Relaxed point defects in VZr2Si2 (P4/mbm)

Each is one defect in a periodic cell, named by the atoms that it adds and removes. Nearby atoms may have rearranged, and its site needn't be the most stable one. Unless it was free, the lattice is the bulk crystal's, which may come from another functional.

One Zr vacancy (Si24V12Zr23), relaxed in r2SCAN:
59
Lattice="-6.6948 6.6948 0 -0.0016 -6.6965 -11.4499 -13.3962 -13.3962 -22.8999" pbc="T T T"
Si -12.534 -17.562 -30.555
Si -14.215 -15.882 -30.555
Zr -12.23 -15.578 -28.599
Si -10.901 -14.249 -26.712
V -13.395 -13.396 -26.714
Si -15.884 -12.537 -26.712
V -16.744 -10.047 -26.714
Zr -11.229 -12.223 -24.8
Zr -14.55 -11.203 -24.791
Zr -18.929 -8.887 -24.808
Zr -15.57 -7.882 -24.8
Si -9.192 -12.54 -22.908
Si -12.533 -10.866 -22.878
Si -14.213 -9.185 -22.878
Si -17.597 -7.555 -22.901
Zr -11.209 -12.222 -20.992
Zr -7.865 -11.212 -20.992
Zr -15.57 -7.861 -20.992
Si -10.981 -7.634 -19.176
Si -5.836 -10.889 -19.085
Si -7.541 -9.183 -19.085
Si -15.887 -5.845 -19.075
V -10.024 -10.059 -19.048
V -13.407 -6.677 -19.048
Zr -5.536 -8.884 -17.175
Zr -8.893 -7.863 -17.19
Zr -11.21 -5.545 -17.19
Zr -14.553 -4.51 -17.177
Si -4.203 -7.55 -15.271
V -6.697 -6.698 -15.269
Si -9.186 -5.839 -15.271
Si -12.537 -4.211 -15.273
V -10.046 -3.349 -15.269
Si -14.254 -2.494 -15.273
Zr -7.856 -4.509 -13.356
Zr -12.227 -2.185 -13.384
Zr -4.513 -5.543 -13.343
Zr -8.891 -1.166 -13.343
V -6.71 -6.675 -11.485
V -10.022 -3.363 -11.485
Si -2.508 -5.856 -11.439
Si -5.834 -4.192 -11.448
Si -7.54 -2.487 -11.448
Si -10.98 -0.937 -11.358
Zr -4.525 -5.55 -9.542
Zr -1.14 -4.488 -9.542
Zr -5.53 -2.183 -9.542
Zr -8.897 -1.178 -9.542
V -3.346 -3.352 -7.632
Si -4.203 -0.855 -7.632
V -6.699 0.002 -7.632
Si -9.203 0.839 -7.644
Zr -2.175 -1.182 -5.733
Zr -4.529 1.172 -5.733
Zr -7.85 2.192 -5.743
Si -5.838 2.487 -3.81
Si -7.556 4.204 -3.81
V -0.003 0.003 -0.001
V -3.344 3.345 -0.001

One V vacancy (Si24V11Zr24, net moment 1.9 μB), relaxed in r2SCAN:
59
Lattice="-6.6948 6.6948 0 -0.0016 -6.6965 -11.4499 -13.3962 -13.3962 -22.8999" pbc="T T T"
Si -12.538 -17.61 -30.533
Si -14.256 -15.906 -30.54
Zr -12.233 -15.585 -28.633
Zr -17.911 -12.224 -28.618
V -13.396 -13.396 -26.825
Si -10.916 -14.26 -26.718
Si -15.877 -12.532 -26.718
V -16.744 -10.049 -26.683
Zr -11.227 -12.246 -24.799
Zr -14.546 -11.221 -24.797
Zr -18.941 -8.877 -24.797
Zr -15.566 -7.877 -24.809
Si -9.19 -12.549 -22.9
Si -12.514 -10.85 -22.9
Si -14.237 -9.191 -22.9
Si -17.551 -7.578 -22.9
Zr -11.227 -12.246 -21.001
Zr -7.868 -11.221 -20.99
Zr -12.227 -8.873 -20.99
Zr -15.566 -7.877 -20.991
Si -5.84 -10.885 -19.09
V -10.047 -10.047 -19.119
Si -7.558 -9.18 -19.083
Si -10.889 -7.558 -19.087
V -13.395 -6.7 -19.076
Si -15.9 -5.841 -19.087
Zr -5.535 -8.887 -17.166
Zr -8.88 -7.872 -17.168
Zr -11.212 -5.526 -17.182
Zr -14.558 -4.511 -17.183
Si -4.192 -7.557 -15.263
V -6.698 -6.698 -15.274
Si -9.204 -5.84 -15.263
Si -12.535 -4.217 -15.266
Si -14.253 -2.513 -15.26
V -10.046 -3.351 -15.231
Zr -4.527 -5.521 -13.359
Zr -7.866 -4.525 -13.36
Zr -12.225 -2.177 -13.36
Zr -8.865 -1.152 -13.349
V -6.698 -6.698 -11.45
Si -2.542 -5.82 -11.45
Si -5.856 -4.207 -11.45
V -10.046 -3.351 -11.45
Si -7.578 -2.548 -11.45
Si -10.903 -0.849 -11.45
Zr -1.152 -4.521 -9.552
Zr -5.547 -2.177 -9.552
Zr -8.865 -1.152 -9.551
Zr -4.527 -5.521 -9.541
V -3.349 -3.349 -7.667
Si -4.216 -0.866 -7.632
Si -9.177 0.863 -7.632
V -6.696 -0.002 -7.524
Zr -2.182 -1.174 -5.732
Zr -7.86 2.187 -5.717
Si -5.837 2.508 -3.81
Si -7.554 4.213 -3.817
V -3.347 3.347 0

One Si vacancy (Si23V12Zr24), relaxed in r2SCAN:
59
Lattice="-6.6948 6.6948 0 -0.0016 -6.6965 -11.4499 -13.3962 -13.3962 -22.8999" pbc="T T T"
Si -12.54 -17.595 -30.541
Si -14.247 -15.888 -30.541
Zr -12.234 -15.582 -28.635
Zr -15.574 -14.565 -28.624
Zr -17.913 -12.227 -28.624
Si -10.911 -14.258 -26.72
V -13.4 -13.396 -26.693
Si -15.877 -12.53 -26.716
V -16.744 -10.053 -26.693
Zr -11.222 -12.231 -24.813
Zr -14.556 -11.209 -24.789
Zr -18.934 -8.892 -24.808
Zr -15.579 -7.874 -24.813
Si -9.199 -12.547 -22.9
Si -12.533 -10.887 -22.9
V -10.052 -10.074 -22.9
Si -14.234 -9.186 -22.9
Si -17.606 -7.563 -22.9
V -13.421 -6.705 -22.9
Zr -11.222 -12.231 -20.987
Zr -7.862 -11.209 -20.987
Zr -12.227 -8.88 -21.006
Zr -15.579 -7.874 -20.987
Si -5.839 -10.902 -19.088
V -10.048 -10.046 -19.102
Si -7.554 -9.187 -19.088
Si -10.9 -7.552 -19.11
V -13.393 -6.701 -19.102
Si -15.884 -5.842 -19.08
Zr -5.536 -8.883 -17.165
Zr -8.876 -7.867 -17.176
Zr -11.215 -5.528 -17.176
Zr -14.551 -4.508 -17.174
Si -9.188 -5.84 -15.27
Si -12.537 -4.202 -15.259
Si -14.244 -2.495 -15.259
Si -4.203 -7.551 -15.24
V -6.697 -6.699 -15.248
V -10.047 -3.35 -15.248
Zr -4.505 -5.518 -13.359
Zr -7.86 -4.513 -13.363
Zr -8.866 -1.158 -13.359
Zr -12.226 -2.183 -13.344
V -0.005 -6.695 -11.45
Si -2.536 -5.883 -11.45
Si -5.846 -4.224 -11.45
V -3.347 -3.352 -11.45
Si -7.571 -2.499 -11.45
Zr -1.162 -4.509 -9.56
Zr -4.505 -5.518 -9.541
Zr -5.54 -2.192 -9.542
Zr -8.866 -1.158 -9.541
V -3.349 -3.353 -7.657
V -6.7 -0.002 -7.657
Si -4.211 -0.863 -7.63
Si -9.178 0.865 -7.634
Zr -7.853 2.19 -5.726
Si -5.836 2.491 -3.812
Si -7.551 4.206 -3.812
